Relaxed crystal structures

MnV4O5 (P-1), relaxed in r2SCAN+U:
{"group": "P-1", "cell": {"a": 4.338, "b": 5.08, "c": 5.37, "alpha": 83.86, "beta": 67.56, "gamma": 69.05}, "sites": [["Mn", "1a", 0, 0, 0], ["V", "2i", 0.2013, 0.1988, 0.4023], ["V", "2i", 0.4022, 0.4008, 0.801], ["O", "1d", 0.5, 0, 0], ["O", "2i", 0.099, 0.5923, 0.2029], ["O", "2i", 0.3033, 0.7949, 0.5942]]}
